Relaxed crystal structures

MgBeSi2P4 (I-42m), relaxed in r2SCAN+rVV10:
{"group": "I-42m", "cell": {"a": 5.239, "c": 10.779}, "sites": [["Mg", "2a", 0, 0, 0], ["Be", "2b", 0, 0, 0.5], ["Si", "4d", 0, 0.5, 0.25], ["P", "8i", 0.2735, 0.2735, 0.1277]]}

MgBeSi2P4 (C2), relaxed in r2SCAN+rVV10:
{"group": "C2", "cell": {"a": 11.693, "b": 5.376, "c": 10.657, "beta": 117.37}, "sites": [["Mg", "4c", 0.129, 0.5, 0.1929], ["Be", "4c", 0.1208, 0.5061, 0.6814], ["Si", "4c", 0.1228, 0.0081, 0.4409], ["Si", "4c", 0.1285, 0.0024, 0.9347], ["P", "2a", 0, 0.7943, 0], ["P", "2b", 0, 0.7485, 0.5], ["P", "4c", 0.9864, 0.2403, 0.2571], ["P", "4c", 0.2618, 0.7887, 0.3894], ["P", "4c", 0.2365, 0.7218, 0.8748]]}
